Relaxed structures from a DFT study of these cases:
- a 2-atom Al cluster on Si(111), with one H on each top Si atom
- a single Al adatom on Si(111), with one H on each top Si atom
- a 3-atom Al cluster on Si(111), with one H on each top Si atom
- a 4-atom Al cluster on Si(111), with one H on each top Si atom
- a 5-atom Al cluster on Si(111), with one H on each top Si atom
- a 6-atom Al cluster on Si(111), with one H on each top Si atom

They can include metastable forms and reference structures, such as a clean host or a free molecule. Learned potentials proposed many of the starting structures, and made any amorphous part.

A slab (Al5H18Si54, net moment 1 μB), relaxed in r2SCAN+rVV10 with the first 27 atoms held:
77
Lattice="11.531 0 0 -5.7655 9.9861 0 0 0 28.5" pbc="T T F"
H 1.922 1.11 2
H 5.766 1.11 2
H 9.609 1.11 2
H 0 4.438 2
H 3.844 4.438 2
H 7.687 4.438 2
H -1.922 7.767 2
H 1.922 7.767 2
H 5.766 7.767 2
Si 1.922 1.11 3.496
Si 5.766 1.11 3.496
Si 9.609 1.11 3.496
Si 0 4.438 3.496
Si 3.844 4.438 3.496
Si 7.687 4.438 3.496
Si -1.922 7.767 3.496
Si 1.922 7.767 3.496
Si 5.766 7.767 3.496
Si 0 0 4.28
Si 3.844 0 4.28
Si 7.687 0 4.28
Si -1.922 3.329 4.28
Si 1.922 3.329 4.28
Si 5.766 3.329 4.28
Si -3.844 6.657 4.28
Si 0 6.657 4.28
Si 3.844 6.657 4.28
Si -0.003 0.005 6.631
Si 7.681 0.004 6.634
Si 1.923 3.332 6.627
Si 5.762 3.334 6.634
Si 9.605 3.333 6.633
Si -0.003 6.66 6.633
Si 3.839 6.667 6.636
Si 7.684 6.657 6.636
Si -1.918 9.977 6.629
Si -0.001 2.227 7.414
Si 3.839 2.211 7.406
Si 7.679 2.225 7.426
Si 1.917 5.55 7.421
Si -1.926 5.552 7.432
Si 5.756 5.556 7.438
Si -3.85 8.88 7.422
Si 0 8.876 7.442
Si 3.839 8.89 7.428
Si -0.008 2.233 9.76
Si 3.838 2.188 9.753
Si 7.677 2.231 9.78
Si 5.755 5.548 9.807
Si -1.93 5.555 9.789
Si 1.904 5.573 9.771
Si -3.843 8.889 9.78
Si 0.006 8.871 9.804
Si 3.786 8.898 9.791
Si 1.901 1.123 10.547
Si 9.606 1.143 10.546
Si 3.813 4.411 10.474
Si 5.73 7.795 10.49
Si 5.762 1.111 10.556
Si -0.005 4.446 10.55
Si 7.682 4.444 10.566
Si -1.931 7.774 10.561
Si 1.904 7.755 10.632
H 1.908 1.137 12.043
H 9.642 1.219 12.036
H 0.003 4.438 12.046
H 3.803 4.391 12.015
H 5.834 7.911 12.049
H 5.74 1.137 12.052
H 7.684 4.435 12.062
H -1.946 7.774 12.057
Al 2.406 7.819 13.024
H 2.702 9.509 13.137
Al 3.939 5.583 13.773
Al 5.339 7.741 13.871
Al 3.598 9.582 14.701
Al 2.908 7.11 15.462

A slab (Al5H18Si54, net moment 1 μB), relaxed in r2SCAN+rVV10 with the first 27 atoms held:
77
Lattice="11.531 0 0 -5.7655 9.9861 0 0 0 28.5" pbc="T T F"
H 1.922 1.11 2
H 5.766 1.11 2
H 9.609 1.11 2
H 0 4.438 2
H 3.844 4.438 2
H 7.687 4.438 2
H -1.922 7.767 2
H 1.922 7.767 2
H 5.766 7.767 2
Si 1.922 1.11 3.496
Si 5.766 1.11 3.496
Si 9.609 1.11 3.496
Si 0 4.438 3.496
Si 3.844 4.438 3.496
Si 7.687 4.438 3.496
Si -1.922 7.767 3.496
Si 1.922 7.767 3.496
Si 5.766 7.767 3.496
Si 0 0 4.28
Si 3.844 0 4.28
Si 7.687 0 4.28
Si -1.922 3.329 4.28
Si 1.922 3.329 4.28
Si 5.766 3.329 4.28
Si -3.844 6.657 4.28
Si 0 6.657 4.28
Si 3.844 6.657 4.28
Si 3.844 0.001 6.627
Si 11.529 0 6.623
Si -1.92 3.331 6.628
Si 1.923 3.328 6.627
Si 5.766 3.328 6.627
Si -3.842 6.656 6.629
Si 0 6.655 6.629
Si 3.843 6.658 6.625
Si 1.926 9.983 6.621
Si 0.001 2.217 7.41
Si 3.845 2.219 7.415
Si 7.689 2.214 7.403
Si -1.921 5.548 7.426
Si 1.924 5.548 7.413
Si 5.765 5.548 7.409
Si -3.846 8.878 7.405
Si 0.005 8.877 7.404
Si 3.846 8.875 7.415
Si 7.692 2.203 9.749
Si 0.016 8.883 9.75
Si 0.002 2.216 9.757
Si 3.845 2.219 9.766
Si -1.909 5.542 9.786
Si 1.926 5.547 9.761
Si 5.757 5.551 9.758
Si -3.854 8.884 9.752
Si 3.847 8.873 9.765
Si 1.923 1.111 10.526
Si 5.768 1.109 10.526
Si 9.615 1.107 10.525
Si 0.017 4.427 10.53
Si 3.845 4.436 10.53
Si 7.68 4.425 10.477
Si -1.918 7.785 10.473
Si 1.926 7.763 10.527
Si 5.769 7.765 10.532
H 1.918 1.104 12.022
H 5.778 1.105 12.022
H 9.609 1.114 12.021
H 0.04 4.412 12.03
H 3.848 4.44 12.025
H 7.63 4.38 12.004
H -1.913 7.848 11.995
H 1.917 7.767 12.023
H 5.774 7.766 12.026
Al 7.653 3.983 14.109
Al -1.95 8.356 14.092
Al -1.354 4.139 14.625
Al -0.357 6.398 14.638
Al -3.097 6.251 14.823

A slab (Al5H18Si54, net moment 1 μB), relaxed in r2SCAN+rVV10 with the first 27 atoms held:
77
Lattice="11.531 0 0 -5.7655 9.9861 0 0 0 28.5" pbc="T T F"
H 1.922 1.11 2
H 5.766 1.11 2
H 9.609 1.11 2
H 0 4.438 2
H 3.844 4.438 2
H 7.687 4.438 2
H -1.922 7.767 2
H 1.922 7.767 2
H 5.766 7.767 2
Si 1.922 1.11 3.496
Si 5.766 1.11 3.496
Si 9.609 1.11 3.496
Si 0 4.438 3.496
Si 3.844 4.438 3.496
Si 7.687 4.438 3.496
Si -1.922 7.767 3.496
Si 1.922 7.767 3.496
Si 5.766 7.767 3.496
Si 0 0 4.28
Si 3.844 0 4.28
Si 7.687 0 4.28
Si -1.922 3.329 4.28
Si 1.922 3.329 4.28
Si 5.766 3.329 4.28
Si -3.844 6.657 4.28
Si 0 6.657 4.28
Si 3.844 6.657 4.28
Si 0 0.001 6.63
Si 3.842 0 6.63
Si 7.688 0.002 6.63
Si 1.92 3.33 6.628
Si 5.766 3.329 6.632
Si 9.608 3.327 6.632
Si -3.844 6.659 6.63
Si 0.004 6.655 6.623
Si 3.84 6.659 6.627
Si 0 2.22 7.416
Si 3.841 2.221 7.412
Si 7.686 2.219 7.428
Si 1.922 5.547 7.417
Si -1.918 5.551 7.404
Si 5.761 5.551 7.409
Si -3.844 8.877 7.417
Si 0.001 8.873 7.403
Si 3.843 8.876 7.413
Si 0 2.22 9.767
Si 3.833 2.225 9.764
Si 7.696 2.213 9.792
Si 1.923 5.547 9.771
Si -1.907 5.557 9.752
Si 5.751 5.559 9.759
Si -3.845 8.878 9.77
Si 0.002 8.862 9.751
Si 3.842 8.876 9.763
Si 1.919 1.109 10.534
Si 5.753 1.096 10.484
Si 9.621 1.101 10.539
Si 0.001 4.437 10.531
Si 3.843 4.438 10.538
Si 7.689 4.459 10.469
Si -1.923 7.77 10.528
Si 1.923 7.767 10.53
Si 5.763 7.772 10.532
H 5.699 1.041 12.013
H 1.923 1.112 12.03
H 9.643 1.088 12.038
H -0.011 4.442 12.028
H 3.845 4.439 12.033
H 7.702 4.516 11.993
H -1.911 7.766 12.025
H 1.915 7.777 12.026
H 5.758 7.768 12.028
Al 7.672 5.135 14.014
Al 5.691 0.778 14.151
Al 9.244 3.167 14.609
Al 8.199 0.934 14.719
Al 6.493 3.057 14.784

A slab (Al5H18Si54, net moment 1 μB), relaxed in r2SCAN+rVV10 with the first 27 atoms held:
77
Lattice="11.531 0 0 -5.7655 9.9861 0 0 0 28.5" pbc="T T F"
H 1.922 1.11 2
H 5.766 1.11 2
H 9.609 1.11 2
H 0 4.438 2
H 3.844 4.438 2
H 7.687 4.438 2
H -1.922 7.767 2
H 1.922 7.767 2
H 5.766 7.767 2
Si 1.922 1.11 3.496
Si 5.766 1.11 3.496
Si 9.609 1.11 3.496
Si 0 4.438 3.496
Si 3.844 4.438 3.496
Si 7.687 4.438 3.496
Si -1.922 7.767 3.496
Si 1.922 7.767 3.496
Si 5.766 7.767 3.496
Si 0 0 4.28
Si 3.844 0 4.28
Si 7.687 0 4.28
Si -1.922 3.329 4.28
Si 1.922 3.329 4.28
Si 5.766 3.329 4.28
Si -3.844 6.657 4.28
Si 0 6.657 4.28
Si 3.844 6.657 4.28
Si 7.686 0 6.63
Si 11.527 0.004 6.626
Si -1.922 3.329 6.631
Si 1.923 3.325 6.631
Si 5.766 3.329 6.629
Si -3.84 6.661 6.623
Si 0.005 6.656 6.631
Si 3.847 6.657 6.63
Si -1.922 9.984 6.624
Si -0.001 2.221 7.423
Si 3.845 2.213 7.41
Si 7.687 2.219 7.416
Si -1.921 5.549 7.411
Si 1.927 5.543 7.417
Si 5.773 5.551 7.407
Si -3.849 8.881 7.401
Si -0.001 8.876 7.415
Si 3.843 8.877 7.415
Si -3.859 8.887 9.745
Si -0.003 2.215 9.783
Si 3.846 2.205 9.759
Si 7.683 2.217 9.768
Si 1.938 5.538 9.776
Si -1.938 5.559 9.762
Si 5.779 5.556 9.753
Si -0.012 8.876 9.768
Si 3.852 8.879 9.768
Si 1.923 1.109 10.537
Si 5.767 1.106 10.537
Si 9.6 1.108 10.538
Si 3.87 4.426 10.493
Si 7.685 4.435 10.532
Si -0.009 4.452 10.494
Si -1.946 7.778 10.511
Si 1.921 7.763 10.489
Si 5.77 7.767 10.534
H 1.933 1.087 12.031
H 5.761 1.11 12.032
H 9.585 1.09 12.033
H -0.038 4.438 12.045
H 3.888 4.435 12.014
H 7.683 4.443 12.027
H -1.941 7.769 12.016
H 1.871 7.816 12.027
H 5.787 7.772 12.027
Al 0.854 4.264 13.844
Al -0.158 7.102 13.917
Al 2.498 7.636 13.951
Al 3.283 5.145 14.066
Al 1.162 5.951 15.701

A slab (Al5H18Si54, net moment 1 μB), relaxed in r2SCAN+rVV10 with the first 27 atoms held:
77
Lattice="11.531 0 0 -5.7655 9.9861 0 0 0 28.5" pbc="T T F"
H 1.922 1.11 2
H 5.766 1.11 2
H 9.609 1.11 2
H 0 4.438 2
H 3.844 4.438 2
H 7.687 4.438 2
H -1.922 7.767 2
H 1.922 7.767 2
H 5.766 7.767 2
Si 1.922 1.11 3.496
Si 5.766 1.11 3.496
Si 9.609 1.11 3.496
Si 0 4.438 3.496
Si 3.844 4.438 3.496
Si 7.687 4.438 3.496
Si -1.922 7.767 3.496
Si 1.922 7.767 3.496
Si 5.766 7.767 3.496
Si 0 0 4.28
Si 3.844 0 4.28
Si 7.687 0 4.28
Si -1.922 3.329 4.28
Si 1.922 3.329 4.28
Si 5.766 3.329 4.28
Si -3.844 6.657 4.28
Si 0 6.657 4.28
Si 3.844 6.657 4.28
Si -0.003 0.008 6.627
Si 3.848 -0.001 6.624
Si 7.689 0.002 6.63
Si -1.922 3.337 6.627
Si 1.925 3.335 6.63
Si 5.768 3.329 6.626
Si 7.686 6.647 6.619
Si 0.001 6.653 6.631
Si 3.833 6.654 6.633
Si 0 2.232 7.412
Si 3.849 2.219 7.408
Si 7.693 2.222 7.418
Si 1.915 5.545 7.446
Si 5.761 5.548 7.407
Si -1.922 5.551 7.423
Si -3.847 8.867 7.371
Si 0.004 8.874 7.412
Si 3.846 8.876 7.415
Si -3.837 8.84 9.701
Si 0.043 2.25 9.763
Si 3.86 2.217 9.757
Si 7.692 2.233 9.776
Si -1.89 5.527 9.778
Si 1.889 5.53 9.81
Si 5.761 5.537 9.755
Si 0.006 8.874 9.76
Si 3.849 8.857 9.772
Si 1.953 1.055 10.467
Si 5.777 1.104 10.527
Si 9.644 1.116 10.457
Si 3.838 4.434 10.529
Si 7.693 4.455 10.532
Si -1.921 7.764 10.504
Si 1.919 7.761 10.542
Si 5.782 7.756 10.514
Si -0.006 4.424 10.687
H 5.763 1.105 12.025
H 9.651 1.13 12.02
H 3.864 4.416 12.029
H 7.655 4.461 12.026
H -1.971 7.845 11.993
H 1.918 7.789 12.039
H 5.812 7.775 12.011
Al 1.545 1.239 12.831
Al -0.658 4.729 13.109
Al -1.118 2.228 13.481
H -1.407 6.069 13.491
Al 1.421 3.587 13.982
H 1.547 0.114 14.114
Al 0.65 1.294 15.15

A slab (Al5H18Si54, net moment 1 μB), relaxed in PBEsol with the first 27 atoms held:
77
Lattice="11.531 0 0 -5.7655 9.9861 0 0 0 28.5" pbc="T T F"
H 1.922 1.11 2
H 5.766 1.11 2
H 9.609 1.11 2
H 0 4.438 2
H 3.844 4.438 2
H 7.687 4.438 2
H -1.922 7.767 2
H 1.922 7.767 2
H 5.766 7.767 2
Si 1.922 1.11 3.496
Si 5.766 1.11 3.496
Si 9.609 1.11 3.496
Si 0 4.438 3.496
Si 3.844 4.438 3.496
Si 7.687 4.438 3.496
Si -1.922 7.767 3.496
Si 1.922 7.767 3.496
Si 5.766 7.767 3.496
Si 0 0 4.28
Si 3.844 0 4.28
Si 7.687 0 4.28
Si -1.922 3.329 4.28
Si 1.922 3.329 4.28
Si 5.766 3.329 4.28
Si -3.844 6.657 4.28
Si 0 6.657 4.28
Si 3.844 6.657 4.28
Si 0.001 0.005 6.63
Si 3.844 0 6.628
Si 7.688 0 6.623
Si -1.92 3.327 6.628
Si 1.926 3.327 6.625
Si 5.763 3.332 6.621
Si -3.839 6.655 6.629
Si -0.003 6.657 6.626
Si 3.848 6.665 6.618
Si 0.005 2.226 7.42
Si 3.847 2.219 7.413
Si 7.681 2.221 7.392
Si -1.918 5.543 7.422
Si 1.926 5.551 7.386
Si 5.763 5.55 7.399
Si -3.844 8.875 7.411
Si 0.002 8.877 7.407
Si 3.844 8.879 7.408
Si 7.71 2.228 9.74
Si 1.927 5.549 9.729
Si 5.762 5.543 9.743
Si -0.02 2.192 9.776
Si 3.844 2.217 9.766
Si -1.951 5.544 9.78
Si -3.848 8.872 9.761
Si -0.002 8.874 9.758
Si 3.839 8.865 9.757
Si 1.921 1.105 10.521
Si 5.785 1.116 10.494
Si 9.592 1.076 10.549
Si 0.001 4.439 10.481
Si 3.841 4.441 10.508
Si -1.924 7.768 10.522
Si 1.918 7.758 10.509
Si 5.761 7.756 10.514
Si 7.658 4.437 10.552
H 1.923 1.099 12.03
H 5.828 1.098 12.039
H 3.835 4.459 12.016
H 0.122 4.592 12.041
H 1.921 7.744 12.018
H 5.762 7.748 12.022
H -1.921 7.773 12.031
H -1.676 3.26 12.121
Al 9.358 1.749 12.872
Al 7.769 4.042 12.952
H 6.264 3.316 13.48
Al -1.162 4.144 13.609
Al 6.927 1.731 14.01
Al 8.925 2.849 15.364

A slab (Al5H18Si54, net moment 1 μB), relaxed in rev-vdW-DF2 with the first 27 atoms held:
77
Lattice="11.531 0 0 -5.7655 9.9861 0 0 0 28.5" pbc="T T F"
H 1.922 1.11 2
H 5.766 1.11 2
H 9.609 1.11 2
H 0 4.438 2
H 3.844 4.438 2
H 7.687 4.438 2
H -1.922 7.767 2
H 1.922 7.767 2
H 5.766 7.767 2
Si 1.922 1.11 3.496
Si 5.766 1.11 3.496
Si 9.609 1.11 3.496
Si 0 4.438 3.496
Si 3.844 4.438 3.496
Si 7.687 4.438 3.496
Si -1.922 7.767 3.496
Si 1.922 7.767 3.496
Si 5.766 7.767 3.496
Si 0 0 4.28
Si 3.844 0 4.28
Si 7.687 0 4.28
Si -1.922 3.329 4.28
Si 1.922 3.329 4.28
Si 5.766 3.329 4.28
Si -3.844 6.657 4.28
Si 0 6.657 4.28
Si 3.844 6.657 4.28
Si 0 0 6.638
Si 3.842 0 6.638
Si 7.687 0.002 6.637
Si 1.919 3.33 6.635
Si 5.764 3.329 6.639
Si 9.608 3.328 6.638
Si -3.845 6.659 6.637
Si 0.004 6.655 6.63
Si 3.839 6.658 6.634
Si 0 2.22 7.432
Si 3.84 2.221 7.427
Si 7.686 2.22 7.437
Si 1.921 5.547 7.435
Si -1.918 5.55 7.42
Si 5.76 5.551 7.424
Si -3.845 8.877 7.435
Si 0.001 8.872 7.42
Si 3.842 8.876 7.429
Si 0 2.219 9.791
Si 3.833 2.224 9.784
Si 7.696 2.212 9.801
Si 1.923 5.547 9.797
Si -1.909 5.556 9.774
Si 5.753 5.556 9.779
Si -3.845 8.877 9.795
Si 0.001 8.864 9.774
Si 3.842 8.874 9.787
Si 5.756 1.1 10.513
Si 7.689 4.453 10.502
Si 1.92 1.109 10.566
Si 9.619 1.101 10.565
Si -0.001 4.436 10.562
Si 3.845 4.438 10.568
Si -1.921 7.768 10.561
Si 1.923 7.767 10.562
Si 5.764 7.769 10.563
H 5.722 1.057 12.046
H 7.703 4.498 12.034
H 1.925 1.114 12.072
H 9.625 1.098 12.077
H -0.016 4.44 12.07
H 3.85 4.437 12.074
H -1.909 7.763 12.068
H 1.913 7.779 12.069
H 5.76 7.76 12.07
Al 7.674 5.137 14.112
Al 5.667 0.776 14.233
Al 9.323 3.12 14.581
Al 8.262 0.87 14.682
Al 6.55 3.029 14.938

A slab (Al5H18Si54, net moment 1 μB), relaxed in PBEsol with the first 27 atoms held:
77
Lattice="11.531 0 0 -5.7655 9.9861 0 0 0 28.5" pbc="T T F"
H 1.922 1.11 2
H 5.766 1.11 2
H 9.609 1.11 2
H 0 4.438 2
H 3.844 4.438 2
H 7.687 4.438 2
H -1.922 7.767 2
H 1.922 7.767 2
H 5.766 7.767 2
Si 1.922 1.11 3.496
Si 5.766 1.11 3.496
Si 9.609 1.11 3.496
Si 0 4.438 3.496
Si 3.844 4.438 3.496
Si 7.687 4.438 3.496
Si -1.922 7.767 3.496
Si 1.922 7.767 3.496
Si 5.766 7.767 3.496
Si 0 0 4.28
Si 3.844 0 4.28
Si 7.687 0 4.28
Si -1.922 3.329 4.28
Si 1.922 3.329 4.28
Si 5.766 3.329 4.28
Si -3.844 6.657 4.28
Si 0 6.657 4.28
Si 3.844 6.657 4.28
Si 11.521 0.006 6.63
Si -1.92 3.333 6.628
Si 1.917 3.323 6.622
Si 5.77 3.327 6.626
Si -3.834 6.662 6.622
Si 0.007 6.654 6.627
Si 3.847 6.665 6.623
Si -1.922 9.976 6.622
Si 1.918 9.983 6.628
Si -0.003 2.225 7.424
Si 3.843 2.212 7.387
Si 7.691 2.217 7.409
Si 1.936 5.54 7.394
Si -1.917 5.55 7.415
Si 5.772 5.552 7.389
Si -3.853 8.882 7.399
Si -0.002 8.872 7.416
Si 3.838 8.877 7.423
Si 3.844 2.182 9.734
Si 1.886 5.572 9.746
Si 5.798 5.566 9.736
Si -3.85 8.88 9.745
Si -0.006 2.247 9.781
Si 7.691 2.217 9.758
Si -1.903 5.549 9.767
Si 0.007 8.86 9.768
Si 3.819 8.871 9.778
Si 3.849 4.435 10.368
Si 1.909 1.111 10.513
Si 5.773 1.099 10.512
Si 9.612 1.11 10.525
Si 7.701 4.437 10.512
Si -1.933 7.772 10.517
Si 5.757 7.779 10.513
Si 0.001 4.455 10.599
Si 1.911 7.765 10.596
H 1.942 1.11 12.021
H 5.753 1.119 12.02
H 9.597 1.117 12.034
H 3.917 4.395 11.952
H 7.675 4.443 12.021
H -1.984 7.795 12.027
H 5.774 7.753 12.021
Al 0.21 4.909 12.994
Al 1.627 7.352 12.991
H 0.071 8.093 13.311
Al 2.799 5.036 13.426
H -1.238 5.81 13.391
Al -0.708 7.072 14.57
Al 1.512 5.827 15.365

A slab (Al5H18Si54, net moment 1 μB), relaxed in rev-vdW-DF2 with the first 27 atoms held:
77
Lattice="11.531 0 0 -5.7655 9.9861 0 0 0 28.5" pbc="T T F"
H 1.922 1.11 2
H 5.766 1.11 2
H 9.609 1.11 2
H 0 4.438 2
H 3.844 4.438 2
H 7.687 4.438 2
H -1.922 7.767 2
H 1.922 7.767 2
H 5.766 7.767 2
Si 1.922 1.11 3.496
Si 5.766 1.11 3.496
Si 9.609 1.11 3.496
Si 0 4.438 3.496
Si 3.844 4.438 3.496
Si 7.687 4.438 3.496
Si -1.922 7.767 3.496
Si 1.922 7.767 3.496
Si 5.766 7.767 3.496
Si 0 0 4.28
Si 3.844 0 4.28
Si 7.687 0 4.28
Si -1.922 3.329 4.28
Si 1.922 3.329 4.28
Si 5.766 3.329 4.28
Si -3.844 6.657 4.28
Si 0 6.657 4.28
Si 3.844 6.657 4.28
Si 7.685 0 6.64
Si 11.527 0.003 6.63
Si -1.922 3.33 6.64
Si 1.923 3.325 6.637
Si 5.766 3.328 6.639
Si -3.841 6.656 6.631
Si 0 6.657 6.639
Si 3.847 6.659 6.638
Si -1.921 9.983 6.634
Si 0 2.219 7.432
Si 3.845 2.214 7.43
Si 7.688 2.219 7.436
Si -1.922 5.549 7.438
Si 1.924 5.546 7.425
Si 5.771 5.549 7.426
Si -3.85 8.877 7.408
Si 0 8.875 7.438
Si 3.844 8.879 7.43
Si -0.001 2.214 9.792
Si 3.842 2.204 9.788
Si 7.686 2.219 9.797
Si 1.923 5.541 9.785
Si -1.932 5.553 9.801
Si 5.777 5.554 9.783
Si -3.86 8.881 9.755
Si -0.01 8.876 9.803
Si 3.854 8.882 9.791
Si -0.001 4.44 10.539
Si 3.852 4.433 10.514
Si -1.949 7.78 10.546
Si 1.927 7.761 10.526
Si 1.919 1.099 10.558
Si 5.767 1.109 10.573
Si 9.608 1.113 10.569
Si 7.684 4.435 10.571
Si 5.77 7.768 10.562
H 1.922 1.07 12.063
H 5.76 1.114 12.079
H 9.611 1.11 12.076
H 0.016 4.411 12.088
H 3.861 4.439 12.051
H 7.678 4.44 12.078
H -1.977 7.793 12.056
H 1.94 7.765 12.07
H 5.79 7.775 12.067
Al -0.214 6.508 13.77
Al 0.99 3.651 13.855
Al 3.373 4.779 14.119
Al 2.413 7.248 14.088
Al 1.03 5.447 15.687

A slab (Al6H18Si54), relaxed in r2SCAN+rVV10 with the first 27 atoms held:
78
Lattice="11.531 0 0 -5.7655 9.9861 0 0 0 28.5" pbc="T T F"
H 1.922 1.11 2
H 5.766 1.11 2
H 9.609 1.11 2
H 0 4.438 2
H 3.844 4.438 2
H 7.687 4.438 2
H -1.922 7.767 2
H 1.922 7.767 2
H 5.766 7.767 2
Si 1.922 1.11 3.496
Si 5.766 1.11 3.496
Si 9.609 1.11 3.496
Si 0 4.438 3.496
Si 3.844 4.438 3.496
Si 7.687 4.438 3.496
Si -1.922 7.767 3.496
Si 1.922 7.767 3.496
Si 5.766 7.767 3.496
Si 0 0 4.28
Si 3.844 0 4.28
Si 7.687 0 4.28
Si -1.922 3.329 4.28
Si 1.922 3.329 4.28
Si 5.766 3.329 4.28
Si -3.844 6.657 4.28
Si 0 6.657 4.28
Si 3.844 6.657 4.28
Si 3.843 0.003 6.633
Si 7.685 0.001 6.628
Si 11.527 0.003 6.634
Si -1.923 3.33 6.633
Si 1.918 3.331 6.633
Si 5.763 3.328 6.633
Si -0.002 6.659 6.634
Si 3.839 6.66 6.634
Si 7.685 6.659 6.637
Si -0.005 2.223 7.429
Si 3.837 2.224 7.425
Si 7.684 2.219 7.42
Si -1.925 5.55 7.429
Si 5.758 5.548 7.425
Si 1.917 5.55 7.429
Si -3.848 8.883 7.425
Si -0.002 8.88 7.424
Si 3.836 8.881 7.425
Si -0.011 2.224 9.785
Si 3.836 2.224 9.779
Si 7.681 2.209 9.772
Si -1.923 5.547 9.787
Si 5.748 5.544 9.782
Si 1.913 5.555 9.785
Si -3.851 8.894 9.783
Si 0.006 8.889 9.778
Si 3.824 8.889 9.78
Si 7.675 4.432 10.518
Si -1.923 7.78 10.515
Si 5.75 7.775 10.509
Si 1.912 1.125 10.559
Si 5.753 1.12 10.553
Si 9.6 1.118 10.563
Si -0.005 4.441 10.56
Si 3.826 4.44 10.559
Si 1.912 7.77 10.564
H 5.751 1.126 12.046
H 7.668 4.401 12.032
H -1.911 7.794 12.033
H 5.734 7.781 12.024
H 1.912 1.127 12.055
H 9.592 1.122 12.058
H -0.008 4.442 12.056
H 3.827 4.439 12.055
H 1.909 7.774 12.059
Al 5.063 8.211 14.146
Al 7.637 3.685 14.247
Al -1.231 8.24 14.159
Al -2.567 5.968 14.691
Al -3.851 8.178 14.714
Al 6.4 5.978 14.773

A slab (Al6H18Si54), relaxed in r2SCAN+rVV10 with the first 27 atoms held:
78
Lattice="11.531 0 0 -5.7655 9.9861 0 0 0 28.5" pbc="T T F"
H 1.922 1.11 2
H 5.766 1.11 2
H 9.609 1.11 2
H 0 4.438 2
H 3.844 4.438 2
H 7.687 4.438 2
H -1.922 7.767 2
H 1.922 7.767 2
H 5.766 7.767 2
Si 1.922 1.11 3.496
Si 5.766 1.11 3.496
Si 9.609 1.11 3.496
Si 0 4.438 3.496
Si 3.844 4.438 3.496
Si 7.687 4.438 3.496
Si -1.922 7.767 3.496
Si 1.922 7.767 3.496
Si 5.766 7.767 3.496
Si 0 0 4.28
Si 3.844 0 4.28
Si 7.687 0 4.28
Si -1.922 3.329 4.28
Si 1.922 3.329 4.28
Si 5.766 3.329 4.28
Si -3.844 6.657 4.28
Si 0 6.657 4.28
Si 3.844 6.657 4.28
Si 3.844 0.01 6.632
Si -1.922 3.333 6.628
Si 1.928 3.326 6.638
Si 5.762 3.332 6.632
Si -0.016 6.667 6.632
Si 3.836 6.661 6.635
Si 7.679 6.659 6.631
Si 1.914 9.984 6.637
Si 5.752 9.985 6.634
Si -0.004 2.221 7.42
Si 7.684 2.223 7.411
Si -1.935 5.549 7.428
Si 1.902 5.552 7.404
Si 5.754 5.551 7.427
Si -3.849 8.887 7.4
Si -0.01 8.886 7.444
Si 3.851 2.221 7.456
Si 3.829 8.876 7.452
Si 1.896 5.557 9.747
Si -3.84 8.879 9.739
Si 0.006 2.228 9.776
Si 3.866 2.206 9.832
Si 7.665 2.217 9.756
Si 5.75 5.546 9.78
Si -1.94 5.577 9.781
Si -0.036 8.884 9.81
Si 3.821 8.867 9.83
Si 1.916 1.097 10.55
Si 9.595 1.13 10.529
Si 7.675 4.433 10.534
Si -0.023 4.455 10.546
Si 3.805 4.459 10.535
Si 5.789 7.772 10.532
Si 1.882 7.742 10.632
Si -1.964 7.785 10.629
Si 5.804 1.101 10.692
H 1.886 1.075 12.05
H 9.575 1.168 12.039
H 0.002 4.444 12.045
H 7.662 4.403 12.027
H 3.733 4.542 12.024
H 5.909 7.76 12.024
Al 0.557 7.744 12.822
Al 3.159 8.065 13.036
Al 5.627 1.966 13.133
Al -2.085 7.363 13.085
Al 7.304 0.242 13.164
H 5.07 3.409 13.434
Al -1.304 9.639 13.578
H -2.741 6.057 13.697
H 1.788 7.192 13.841

A slab (Al6H18Si54), relaxed in r2SCAN+rVV10 with the first 27 atoms held:
78
Lattice="11.531 0 0 -5.7655 9.9861 0 0 0 28.5" pbc="T T F"
H 1.922 1.11 2
H 5.766 1.11 2
H 9.609 1.11 2
H 0 4.438 2
H 3.844 4.438 2
H 7.687 4.438 2
H -1.922 7.767 2
H 1.922 7.767 2
H 5.766 7.767 2
Si 1.922 1.11 3.496
Si 5.766 1.11 3.496
Si 9.609 1.11 3.496
Si 0 4.438 3.496
Si 3.844 4.438 3.496
Si 7.687 4.438 3.496
Si -1.922 7.767 3.496
Si 1.922 7.767 3.496
Si 5.766 7.767 3.496
Si 0 0 4.28
Si 3.844 0 4.28
Si 7.687 0 4.28
Si -1.922 3.329 4.28
Si 1.922 3.329 4.28
Si 5.766 3.329 4.28
Si -3.844 6.657 4.28
Si 0 6.657 4.28
Si 3.844 6.657 4.28
Si -0.002 0.001 6.628
Si 3.846 0.001 6.628
Si 7.687 0 6.623
Si -1.921 3.326 6.628
Si 1.922 3.329 6.628
Si 5.766 3.327 6.628
Si -3.844 6.657 6.631
Si 0.002 6.658 6.628
Si 3.842 6.658 6.628
Si 0.001 2.22 7.415
Si 3.844 2.219 7.416
Si 7.688 2.215 7.411
Si -1.919 5.546 7.41
Si 1.922 5.547 7.416
Si 5.764 5.546 7.411
Si -3.843 8.879 7.41
Si 0.003 8.878 7.414
Si 3.841 8.878 7.411
Si -0.001 2.218 9.766
Si 3.846 2.218 9.767
Si 7.688 2.204 9.76
Si -1.91 5.54 9.76
Si 1.922 5.55 9.767
Si 5.755 5.54 9.762
Si -3.843 8.89 9.761
Si 0.014 8.884 9.765
Si 3.831 8.884 9.761
Si 1.922 1.118 10.534
Si 5.764 1.112 10.54
Si 9.613 1.111 10.539
Si 0.007 4.434 10.534
Si 3.837 4.434 10.535
Si 7.688 4.431 10.48
Si -1.917 7.768 10.479
Si 1.923 7.763 10.541
Si 5.76 7.77 10.479
H 1.921 1.114 12.029
H 5.765 1.115 12.035
H 9.612 1.112 12.033
H 0.003 4.436 12.029
H 3.841 4.436 12.03
H 7.689 4.393 12.001
H -1.894 7.78 11.999
H 1.926 7.762 12.035
H 5.731 7.786 12
Al 7.702 3.746 14.112
Al -1.232 8.178 14.054
Al 5.147 8.161 14.088
Al -2.533 5.966 14.828
Al 6.441 5.966 14.833
Al -3.81 8.182 14.792
